Relaxed structures: Pnma MoO3(100) on Fm-3m HfO2(110)

4 cells of MoO3(100) on 3 of HfO2(110), with [010] along [1-10]; the film is strained by −3.1% and −3.4% in the plane and +4.2% along its normal. The learned potential PET-MAD placed the film on the substrate, for up to three pairs of terminations. DFT then relaxed up to 6 Å on each side of the interface, with the rest of the substrate held and the rest of the film rigid, and the same atoms of each slab alone.

The strained slab of Pnma MoO3(100) alone (24 Mo and 72 O atoms), relaxed in r2SCAN+rVV10:
96
Lattice="3.5624 0 0 0 15.1138 0 0 0 34.56" pbc="T T F"
O 3.555 1.146 6.946
O 3.558 4.921 6.946
O 3.557 8.704 6.945
O 3.557 12.475 6.946
Mo 3.555 1.244 8.608
Mo 3.558 5.021 8.608
Mo 3.557 8.801 8.608
Mo 3.558 12.578 8.608
O 3.556 2.982 8.903
O 3.559 6.76 8.895
O 3.557 10.539 8.902
O 3.558 14.317 8.897
O 1.774 0.981 9.22
O 1.777 4.76 9.22
O 1.776 8.538 9.219
O 1.777 12.318 9.22
O 3.561 1.063 11.13
O 3.559 4.842 11.13
O 3.56 8.62 11.129
O 3.56 12.399 11.13
O 1.778 2.839 11.442
O 1.779 6.618 11.442
O 1.778 10.396 11.442
O 1.779 14.175 11.442
Mo 1.78 0.795 11.737
Mo 1.779 4.574 11.737
Mo 1.78 8.352 11.737
Mo 1.779 12.131 11.737
O 1.779 0.898 13.403
O 1.779 4.676 13.403
O 1.779 8.455 13.403
O 1.779 12.233 13.403
O 3.562 2.784 14.057
O 3.562 6.562 14.057
O 3.562 10.341 14.057
O 3.562 14.119 14.057
Mo 0.003 2.695 15.728
Mo 0.003 6.473 15.728
Mo 0.003 10.252 15.728
Mo 0.003 14.03 15.728
O 0.006 0.968 16.017
O 0.006 4.747 16.017
O 0.006 8.525 16.017
O 0.006 12.304 16.017
O 1.784 2.958 16.336
O 1.784 6.736 16.336
O 1.784 10.515 16.336
O 1.784 14.293 16.336
O 0.005 2.917 18.208
O 0.005 6.696 18.208
O 0.005 10.474 18.208
O 0.005 14.253 18.208
O 1.784 1.129 18.527
O 1.784 4.908 18.527
O 1.784 8.686 18.527
O 1.784 12.464 18.527
Mo 1.787 3.182 18.816
Mo 1.787 6.96 18.816
Mo 1.787 10.739 18.816
Mo 1.787 14.517 18.816
O 1.786 3.087 20.487
O 1.786 6.866 20.487
O 1.786 10.644 20.487
O 1.786 14.423 20.487
O 0.008 1.198 21.159
O 0.008 4.976 21.159
O 0.008 8.755 21.159
O 0.008 12.533 21.159
Mo 0.004 1.286 22.827
Mo 0.004 5.064 22.827
Mo 0.004 8.843 22.827
Mo 0.004 12.621 22.827
O 3.561 3.017 23.126
O 3.561 6.796 23.126
O 3.561 10.574 23.126
O 3.561 14.353 23.126
O 1.782 1.033 23.442
O 1.782 4.812 23.442
O 1.782 8.59 23.442
O 1.782 12.368 23.442
O 0.001 1.091 25.433
O 0.001 4.87 25.433
O 0.001 8.648 25.433
O 0.001 12.426 25.433
O 1.783 2.882 25.746
O 1.783 6.66 25.746
O 1.783 10.439 25.746
O 1.783 14.217 25.746
Mo 1.781 0.844 26.044
Mo 1.781 4.622 26.044
Mo 1.781 8.401 26.044
Mo 1.781 12.179 26.044
O 1.782 0.935 27.706
O 1.782 4.714 27.706
O 1.782 8.492 27.706
O 1.782 12.271 27.706
